Relaxed surfaces of MgNi4O8 (R-3m)

Miller indices refer to the conventional cell with roughly a = 5.7 Å, c = 14.8 Å. A slab's termination, or an adsorbate's site, needn't be the most stable one. Unless it was free, the lattice is the bulk crystal's, which may come from another functional.

A (0001) slab (4 Mg, 16 Ni and 32 O atoms), relaxed in r2SCAN:
52
Lattice="5.6439 0 0 0 9.7731 0 0 0 24.0705" pbc="T T F"
Mg 2.822 8.177 7.437
O 2.822 6.61 8.534
O 2.822 1.634 8.649
O 0 6.51 8.604
O 1.472 8.93 8.556
O 4.172 8.93 8.556
O 0 1.715 8.654
O 1.367 4.038 8.659
O 4.276 4.038 8.659
Ni 2.822 0.029 9.604
Ni 1.404 2.455 9.592
Ni 4.24 2.455 9.592
Ni 0 4.872 9.566
Ni 2.822 4.864 9.637
Ni 1.395 7.324 9.578
Ni 4.248 7.324 9.578
Ni 0 0.032 9.651
O 0 3.27 10.533
O 2.822 8.145 10.516
O 1.525 0.864 10.613
O 4.119 0.864 10.613
O 2.822 3.135 10.629
O 1.328 5.771 10.569
O 4.316 5.771 10.569
O 0 8.017 10.588
Mg 2.822 1.65 12.042
Mg 0 6.492 12.029
O 0 5.006 13.442
O 2.822 0.125 13.483
O 1.494 2.371 13.502
O 4.15 2.371 13.502
O 2.822 4.872 13.539
O 1.297 7.278 13.458
O 4.347 7.278 13.458
O 0 9.77 13.555
Ni 0 3.278 14.434
Ni 2.822 8.11 14.42
Ni 1.427 0.818 14.493
Ni 4.217 0.818 14.493
Ni 2.822 3.27 14.505
Ni 1.418 5.688 14.479
Ni 4.226 5.688 14.479
Ni 0 8.113 14.467
O 1.454 4.104 15.412
O 4.189 4.104 15.412
O 2.822 6.428 15.417
O 0 6.508 15.423
O 0 1.533 15.537
O 2.822 1.631 15.467
O 1.35 8.985 15.515
O 4.294 8.985 15.515
Mg 0 9.738 16.633

A (0001) slab with H added as an adsorbate (1 H, 4 Mg, 16 Ni and 32 O atoms, net moment 1 μB), relaxed in r2SCAN with the first 35 atoms held:
53
Lattice="5.6439 0 0 0 9.7731 0 0 0 24.0705" pbc="T T F"
Mg 2.822 8.177 6.187
O 2.822 6.61 7.284
O 1.472 8.93 7.306
O 4.172 8.93 7.306
O 2.822 1.634 7.399
O 0 1.715 7.404
O 1.367 4.038 7.409
O 4.276 4.038 7.409
O 0 6.51 7.354
Ni 1.404 2.455 8.342
Ni 4.24 2.455 8.342
Ni 0 4.872 8.316
Ni 1.395 7.324 8.328
Ni 4.248 7.324 8.328
Ni 0 0.032 8.401
Ni 2.822 0.029 8.354
Ni 2.822 4.864 8.387
O 0 3.27 9.283
O 1.328 5.771 9.319
O 4.316 5.771 9.319
O 0 8.017 9.338
O 2.822 8.145 9.266
O 1.525 0.864 9.363
O 4.119 0.864 9.363
O 2.822 3.135 9.379
Mg 2.822 1.65 10.792
Mg 0 6.492 10.779
O 2.822 0.125 12.233
O 0 5.006 12.192
O 1.297 7.278 12.208
O 4.347 7.278 12.208
O 1.494 2.371 12.252
O 4.15 2.371 12.252
O 2.822 4.872 12.289
O 0 9.77 12.305
Ni 1.427 0.812 13.245
Ni 4.217 0.816 13.241
Ni 5.602 3.266 13.166
Ni 1.408 5.731 13.216
Ni 4.212 5.684 13.233
Ni 2.826 8.12 13.167
Ni 5.637 8.118 13.22
Ni 2.826 3.252 13.28
O 2.826 1.542 14.247
O 4.153 4.113 14.193
O 2.811 6.437 14.175
O 5.637 6.52 14.183
O 0.005 1.537 14.293
O 1.39 4.192 14.273
O 1.345 8.973 14.268
O 4.295 8.97 14.269
H 1.528 4.433 15.195
Mg 5.64 9.737 15.369

A (0001) slab with H added as an adsorbate (1 H, 4 Mg, 16 Ni and 32 O atoms, net moment 1.7 μB), relaxed in r2SCAN with the first 35 atoms held:
53
Lattice="5.6439 0 0 0 9.7731 0 0 0 24.0705" pbc="T T F"
Mg 2.822 8.177 6.187
O 2.822 6.61 7.284
O 1.472 8.93 7.306
O 4.172 8.93 7.306
O 2.822 1.634 7.399
O 0 1.715 7.404
O 1.367 4.038 7.409
O 4.276 4.038 7.409
O 0 6.51 7.354
Ni 1.404 2.455 8.342
Ni 4.24 2.455 8.342
Ni 0 4.872 8.316
Ni 1.395 7.324 8.328
Ni 4.248 7.324 8.328
Ni 0 0.032 8.401
Ni 2.822 0.029 8.354
Ni 2.822 4.864 8.387
O 0 3.27 9.283
O 1.328 5.771 9.319
O 4.316 5.771 9.319
O 0 8.017 9.338
O 2.822 8.145 9.266
O 1.525 0.864 9.363
O 4.119 0.864 9.363
O 2.822 3.135 9.379
Mg 2.822 1.65 10.792
Mg 0 6.492 10.779
O 2.822 0.125 12.233
O 0 5.006 12.192
O 1.297 7.278 12.208
O 4.347 7.278 12.208
O 1.494 2.371 12.252
O 4.15 2.371 12.252
O 2.822 4.872 12.289
O 0 9.77 12.305
Ni 2.822 8.165 11.457
Ni 0 3.259 13.184
Ni 1.415 5.7 13.238
Ni 4.228 5.7 13.238
Ni 1.427 0.791 13.27
Ni 4.217 0.791 13.27
Ni 2.822 3.261 13.255
Ni 0 8.154 13.26
O 2.822 1.628 14.229
O 1.442 4.103 14.155
O 4.202 4.103 14.155
O 0 6.518 14.179
H 2.822 7.36 14.217
O 0 1.552 14.301
O 2.822 6.382 14.294
O 1.325 8.982 14.3
O 4.319 8.982 14.3
Mg 0 0.012 15.42

A (0001) slab (4 Mg, 16 Ni and 32 O atoms), relaxed in HSE06+D4 with the first 35 atoms held:
52
Lattice="5.6439 0 0 0 9.7731 0 0 0 24.0705" pbc="T T F"
Mg 2.822 8.177 6.187
O 2.822 6.61 7.284
O 1.472 8.93 7.306
O 4.172 8.93 7.306
O 2.822 1.634 7.399
O 0 1.715 7.404
O 1.367 4.038 7.409
O 4.276 4.038 7.409
O 0 6.51 7.354
Ni 1.404 2.455 8.342
Ni 4.24 2.455 8.342
Ni 0 4.872 8.316
Ni 1.395 7.324 8.328
Ni 4.248 7.324 8.328
Ni 0 0.032 8.401
Ni 2.822 0.029 8.354
Ni 2.822 4.864 8.387
O 0 3.27 9.283
O 1.328 5.771 9.319
O 4.316 5.771 9.319
O 0 8.017 9.338
O 2.822 8.145 9.266
O 1.525 0.864 9.363
O 4.119 0.864 9.363
O 2.822 3.135 9.379
Mg 2.822 1.65 10.792
Mg 0 6.492 10.779
O 2.822 0.125 12.233
O 0 5.006 12.192
O 1.297 7.278 12.208
O 4.347 7.278 12.208
O 1.494 2.371 12.252
O 4.15 2.371 12.252
O 2.822 4.872 12.289
O 0 9.77 12.305
Ni 1.424 0.819 13.219
Ni 4.22 0.819 13.219
Ni 0 3.291 13.196
Ni 2.822 3.286 13.243
Ni 1.426 5.684 13.217
Ni 4.218 5.684 13.217
Ni 0 8.105 13.198
Ni 2.822 8.109 13.171
O 0 6.516 14.137
O 2.822 1.613 14.166
O 1.504 4.133 14.161
O 4.14 4.133 14.161
O 2.822 6.408 14.15
O 1.333 8.991 14.237
O 4.311 8.991 14.237
O 0 1.507 14.25
Mg 0 9.731 15.361

A (0001) slab with H added as an adsorbate (1 H, 4 Mg, 16 Ni and 32 O atoms, net moment 1 μB), relaxed in HSE06+D4 with the first 35 atoms held:
53
Lattice="5.6439 0 0 0 9.7731 0 0 0 24.0705" pbc="T T F"
Mg 2.822 8.177 6.187
O 2.822 6.61 7.284
O 1.472 8.93 7.306
O 4.172 8.93 7.306
O 2.822 1.634 7.399
O 0 1.715 7.404
O 1.367 4.038 7.409
O 4.276 4.038 7.409
O 0 6.51 7.354
Ni 1.404 2.455 8.342
Ni 4.24 2.455 8.342
Ni 0 4.872 8.316
Ni 1.395 7.324 8.328
Ni 4.248 7.324 8.328
Ni 0 0.032 8.401
Ni 2.822 0.029 8.354
Ni 2.822 4.864 8.387
O 0 3.27 9.283
O 1.328 5.771 9.319
O 4.316 5.771 9.319
O 0 8.017 9.338
O 2.822 8.145 9.266
O 1.525 0.864 9.363
O 4.119 0.864 9.363
O 2.822 3.135 9.379
Mg 2.822 1.65 10.792
Mg 0 6.492 10.779
O 2.822 0.125 12.233
O 0 5.006 12.192
O 1.297 7.278 12.208
O 4.347 7.278 12.208
O 1.494 2.371 12.252
O 4.15 2.371 12.252
O 2.822 4.872 12.289
O 0 9.77 12.305
Ni 1.427 0.809 13.224
Ni 4.216 0.815 13.219
Ni 5.603 3.269 13.167
Ni 1.408 5.729 13.2
Ni 4.201 5.676 13.216
Ni 2.827 8.121 13.166
Ni 5.637 8.115 13.198
Ni 2.818 3.254 13.277
O 5.643 6.533 14.142
O 2.824 1.499 14.221
O 4.12 4.131 14.181
O 2.808 6.411 14.153
O 1.328 8.976 14.236
O 4.319 8.965 14.237
O 0.003 1.514 14.261
O 1.383 4.222 14.27
H 1.554 4.487 15.175
Mg 5.641 9.731 15.342
